Relaxed surfaces of AuTl8 (I4/mmm)

Miller indices refer to the conventional cell with roughly a = 11.6 Å, c = 3.6 Å. A slab's termination, or an adsorbate's site, needn't be the most stable one. Unless it was free, the lattice is the bulk crystal's, which may come from another functional.

A (110) slab (2 Au and 16 Tl atoms), relaxed in PBEsol with the first 6 atoms held:
18
Lattice="3.6708 0 0 1.8354 8.2052 0 0 0 28.3359" pbc="T T F"
Tl 3.671 2.737 12.668
Tl 1.835 5.468 12.668
Tl 1.835 0 12.931
Au 0 0 15.405
Tl 1.835 2.475 15.405
Tl 3.671 5.731 15.405
Tl 3.668 2.179 6.994
Tl 1.838 6.026 6.994
Au 1.835 0 7.827
Tl 1.835 2.792 9.801
Tl 3.671 5.413 9.801
Tl 0 0 10.151
Tl 1.835 0 17.789
Tl 3.675 2.761 18.239
Tl 1.831 5.444 18.239
Tl 0 0 20.626
Tl 1.841 2.735 21.074
Tl 3.665 5.47 21.074

A (110) slab (2 Au and 16 Tl atoms), relaxed in PBEsol:
18
Lattice="3.6708 0 0 1.8354 8.2052 0 0 0 28.0786" pbc="T T F"
Tl 3.67 2.747 7.101
Tl 1.837 5.458 7.101
Tl 1.835 0 7.585
Au 0 0 9.943
Tl 1.832 2.53 9.904
Tl 3.675 5.676 9.904
Tl 1.835 0 12.394
Tl 3.67 2.725 12.652
Tl 1.836 5.48 12.652
Tl 1.834 2.725 15.427
Tl 3.672 5.48 15.427
Tl 0 0 15.685
Au 1.835 0 18.135
Tl 3.667 2.53 18.174
Tl 1.839 5.676 18.174
Tl 0 0 20.493
Tl 1.834 2.747 20.977
Tl 3.672 5.458 20.977

A (100) slab (3 Au and 24 Tl atoms), relaxed in PBEsol:
27
Lattice="3.6708 0 0 0 11.6039 0 0 0 29.8672" pbc="T T F"
Tl 0 0 7.24
Tl 0 4.25 7.583
Tl 0 7.354 7.583
Tl 1.835 1.963 9.09
Tl 1.835 9.641 9.09
Au 1.835 5.802 9.529
Tl 0 0 10.954
Tl 0 3.924 11.038
Tl 0 7.68 11.038
Tl 1.835 5.802 13.015
Tl 1.835 1.72 13.147
Tl 1.835 9.884 13.147
Au 0 0 14.934
Tl 0 3.841 14.934
Tl 0 7.763 14.934
Tl 1.835 1.72 16.72
Tl 1.835 9.884 16.72
Tl 1.835 5.802 16.852
Tl 0 3.924 18.829
Tl 0 7.68 18.829
Tl 0 0 18.913
Au 1.835 5.802 20.339
Tl 1.835 1.963 20.777
Tl 1.835 9.641 20.777
Tl 0 4.25 22.284
Tl 0 7.354 22.284
Tl 0 0 22.628

A (301) slab (4 Au and 32 Tl atoms), relaxed in PBEsol:
36
Lattice="9.8815 0 0 3.0681 9.3931 0 0 0 22.6414" pbc="T T F"
Tl 5.69 4.127 7.173
Tl 9.04 4.496 7.269
Tl 7.081 7.197 7.269
Tl 10.45 7.58 7.254
Tl 4.885 0.968 7.424
Tl 8.886 1.264 7.439
Tl 2.437 4.343 7.424
Tl 3.961 8.054 7.439
Au 1.995 1.447 7.939
Tl 7.307 3.123 9.888
Tl 5.237 5.976 9.888
Tl 4.008 2.907 10.032
Tl 10.527 3.021 10.029
Tl 11.99 6.555 10.049
Tl 6.141 9.068 10.029
Tl 9.954 9.362 10.049
Au 0.065 0.047 10.111
Tl 8.67 6.289 10.074
Au 10.839 7.862 12.53
Tl 8.796 1.355 12.593
Tl 2.234 1.62 12.567
Tl 10.259 4.888 12.612
Tl 6.897 5.002 12.609
Tl 4.019 7.94 12.593
Tl 7.832 8.234 12.612
Tl 5.667 1.933 12.753
Tl 3.597 4.786 12.753
Au 8.909 6.462 14.702
Tl 8.467 3.566 15.217
Tl 11.9 6.645 15.202
Tl 6.019 6.941 15.217
Tl 10.012 9.248 15.202
Tl 0.454 0.33 15.388
Tl 3.823 0.712 15.372
Tl 1.864 3.413 15.372
Tl 5.214 3.782 15.469

A (310) slab (3 Au and 24 Tl atoms), relaxed in PBEsol with the first 9 atoms held:
27
Lattice="3.6708 0 0 1.8354 18.3474 0 0 0 26.1656" pbc="T T F"
Tl 1.835 15.785 11.627
Tl 1.835 3.667 11.859
Tl 3.671 9.552 11.976
Tl 3.671 1.224 13.081
Au 1.835 7.339 13.083
Tl 3.671 13.454 13.085
Tl 3.671 5.126 14.189
Tl 1.835 11.011 14.307
Tl 3.671 17.241 14.539
Tl 1.92 13.803 7.524
Tl 3.696 11.103 7.998
Tl 4.876 16.68 8.573
Tl 3.551 2.99 9.231
Tl 1.865 8.653 9.34
Au 3.659 14.207 9.862
Tl 1.51 0.381 10.386
Tl 1.82 12.036 10.688
Tl 3.683 6.301 10.867
Tl 3.658 8.377 15.299
Tl 1.851 2.642 15.478
Tl 2.161 14.297 15.78
Au 3.682 0.471 16.304
Tl 1.805 6.025 16.825
Tl 3.79 11.687 16.934
Tl 4.301 16.345 17.592
Tl 3.645 3.575 18.168
Tl 1.751 0.875 18.641
